Relaxed structures: AgAlSnTe4

In AgAlSnTe4, a fraction x of the Te atoms was replaced by S. Every composition used one cell of 7 atoms with 4 of these sites, and the atoms and the lattice relaxed.

AgAlSnTe4 (I-4), relaxed in LDA (SIESTA):
{"group": "I-4", "cell": {"a": 6.124, "c": 11.794}, "sites": [["Ag", "2a", 0, 0, 0], ["Al", "2d", 0, 0.5, 0.75], ["Sn", "2b", 0, 0, 0.5], ["Te", "8g", 0.2269, 0.7322, 0.1455]]}

AgAlSnTe3S (P1), relaxed in PBEsol (our DFT code):
7
Lattice="-3.006 3.0491 5.7204 3.0288 -2.8642 5.6336 3.1144 2.9741 -5.6221" pbc="T T T"
Te 1.659 1.375 -1.559
Ag 6.027 0.154 0.089
S 4.567 1.562 1.574
Te 1.613 4.501 1.774
Al 3.182 0.215 2.761
Te 1.47 1.773 4.037
Sn 0.103 0.016 5.698

AgAlSnTe3S (P1), relaxed in LDA (SIESTA):
7
Lattice="-3.0039 3.013 5.7115 2.9887 -2.8626 5.6221 3.0891 2.9491 -5.6314" pbc="T T T"
Te 1.652 1.31 -1.59
Ag 5.923 0.162 0.083
S 4.557 1.564 1.609
Te 1.548 4.427 1.737
Al 3.15 0.188 2.752
Te 1.409 1.752 3.983
Sn 0.102 -0.012 5.686

AgAlSnTe2S2 (C2), relaxed in PBEsol (our DFT code):
{"group": "C2", "cell": {"a": 8.252, "b": 10.751, "c": 5.837, "beta": 131.69}, "sites": [["Ag", "2a", 0, 0.0188, 0], ["Al", "2b", 0, 0.7353, 0.5], ["S", "4c", 0.2218, 0.641, 0.9667], ["Sn", "2a", 0, 0.5025, 0], ["Te", "4c", 0.2327, 0.3556, 0.5167]]}

AgAlSnTe2S2 (C2), relaxed in BEEF-vdW (VASP):
{"group": "C2", "cell": {"a": 8.569, "b": 10.98, "c": 5.992, "beta": 131.21}, "sites": [["Ag", "2a", 0, 0.0174, 0], ["Al", "2b", 0, 0.7356, 0.5], ["S", "4c", 0.207, 0.6401, 0.9493], ["Sn", "2a", 0, 0.5033, 0], ["Te", "4c", 0.2364, 0.3568, 0.5085]]}

AgAlSnTe2S2 (C2), relaxed in LDA (SIESTA):
{"group": "C2", "cell": {"a": 8.201, "b": 10.686, "c": 5.799, "beta": 131.94}, "sites": [["Ag", "2a", 0, 0.021, 0], ["Al", "2b", 0, 0.7357, 0.5], ["S", "4c", 0.2276, 0.6433, 0.976], ["Sn", "2a", 0, 0.5019, 0], ["Te", "4c", 0.2296, 0.3524, 0.519]]}

AgAlSnTeS3 (P1), relaxed in PBEsol (our DFT code):
7
Lattice="-2.8338 3.1814 5.3484 2.952 -2.9024 5.2632 2.7044 2.7737 -5.1991" pbc="T T T"
S 1.409 1.61 -1.431
S 4.208 1.389 1.417
Te 1.13 4.308 1.797
Al 2.918 0.086 2.743
S 1.516 1.466 3.866
Sn 0.092 0.131 5.324
Ag 0.111 0.313 10.512

AgAlSnTeS3 (P1), relaxed in LDA (SIESTA):
7
Lattice="-2.8208 3.1111 5.3522 2.8832 -2.871 5.2567 2.7002 2.7516 -5.2223" pbc="T T T"
S 1.419 1.531 -1.465
Te 1.085 4.215 1.777
Al 2.873 0.077 2.725
S 1.442 1.466 3.812
Sn 0.081 0.107 5.322
S 1.511 -1.347 6.683
Ag 0.015 0.295 10.502

AgAlSnS4 (I-4), relaxed in LDA (SIESTA):
{"group": "I-4", "cell": {"a": 5.536, "c": 10.187}, "sites": [["Ag", "2a", 0, 0, 0], ["Al", "2d", 0, 0.5, 0.75], ["S", "8g", 0.2391, 0.2516, 0.3544], ["Sn", "2b", 0, 0, 0.5]]}
